Relaxed structures: R-3m AgScO2(0001) on F-43m BN(110)

8 cells of AgScO2(0001) on 8 of BN(110), with [5-1-40] along [3-3-2]; the film is strained by +4.8% and −0.8% in the plane and −0.7% along its normal. The learned potential PET-MAD placed the film on the substrate, for up to three pairs of terminations. DFT then relaxed up to 6 Å on each side of the interface, with the rest of the substrate held and the rest of the film rigid, and the same atoms of each slab alone.

The strained slab of R-3m AgScO2(0001) alone (24 Ag, 48 O and 24 Sc atoms), relaxed in r2SCAN+rVV10:
96
Lattice="-7.6592 -3.6106 0 5.1061 -7.2211 0 0 0 30.24" pbc="T T F"
Ag -3.048 -9.692 6.55
Ag 1.42 -5.179 6.55
Ag -1.771 -4.276 6.55
Ag -4.963 -3.373 6.55
O -1.193 -9.178 7.909
O 3.274 -4.664 7.909
O 0.083 -3.762 7.909
O -3.108 -2.859 7.909
O 1.04 -6.867 8.012
O -2.151 -5.964 8.012
O -5.342 -5.061 8.012
O -0.874 -0.548 8.012
Sc 0.608 -8.666 8.922
Sc -2.583 -7.763 8.922
Sc 1.885 -3.25 8.922
Sc -1.306 -2.347 8.922
Sc 2.841 -6.459 9.057
Sc -0.35 -5.557 9.057
Sc -3.542 -4.654 9.057
Sc -6.733 -3.751 9.057
O -2.985 -9.575 9.988
O 2.417 -8.289 9.974
O -0.775 -7.386 9.974
O -3.966 -6.484 9.974
O 1.483 -5.062 9.988
O -1.708 -4.159 9.988
O -4.9 -3.256 9.988
O 0.502 -1.97 9.974
Ag -3.005 -9.611 12.046
Ag 2.42 -8.257 12.046
Ag -0.771 -7.354 12.046
Ag -3.962 -6.452 12.046
Ag 1.463 -5.098 12.046
Ag -1.728 -4.195 12.046
Ag -4.92 -3.292 12.046
Ag 0.506 -1.939 12.046
O -3.009 -9.604 14.112
O 2.416 -8.25 14.112
O -0.775 -7.347 14.112
O -3.966 -6.444 14.112
O 1.459 -5.09 14.112
O -1.733 -4.188 14.112
O -4.924 -3.285 14.112
O 0.501 -1.931 14.112
Sc -1.196 -9.16 15.118
Sc 1.038 -6.903 15.118
Sc -2.153 -6 15.118
Sc -5.345 -5.098 15.118
Sc 3.272 -4.646 15.118
Sc 0.081 -3.744 15.118
Sc -3.111 -2.841 15.118
Sc -0.877 -0.584 15.118
O 0.617 -8.716 16.125
O -2.574 -7.813 16.125
O 2.851 -6.459 16.125
O -0.34 -5.556 16.125
O -3.531 -4.654 16.125
O -6.723 -3.751 16.125
O 1.894 -3.3 16.125
O -1.297 -2.397 16.125
Ag 0.612 -8.708 18.191
Ag -2.579 -7.806 18.191
Ag 2.846 -6.452 18.191
Ag -0.345 -5.549 18.191
Ag -3.537 -4.646 18.191
Ag -6.728 -3.744 18.191
Ag 1.889 -3.292 18.191
Ag -1.303 -2.39 18.191
O 0.597 -8.728 20.245
O -2.594 -7.826 20.245
O 1.874 -3.312 20.245
O -1.317 -2.41 20.245
O 2.852 -6.419 20.254
O -0.339 -5.516 20.254
O -3.531 -4.614 20.254
O -6.722 -3.711 20.254
Sc 2.427 -8.241 21.191
Sc -0.764 -7.339 21.191
Sc -3.956 -6.436 21.191
Sc 0.512 -1.923 21.191
Sc -2.999 -9.643 21.295
Sc 1.469 -5.13 21.295
Sc -1.722 -4.227 21.295
Sc -4.914 -3.325 21.295
O 1.043 -6.922 22.218
O -2.148 -6.02 22.218
O -5.339 -5.117 22.218
O -0.872 -0.604 22.218
O -1.196 -9.142 22.306
O 3.271 -4.629 22.306
O 0.08 -3.726 22.306
O -3.111 -2.824 22.306
Ag 0.649 -8.632 23.645
Ag -2.542 -7.729 23.645
Ag 1.926 -3.216 23.645
Ag -1.266 -2.313 23.645
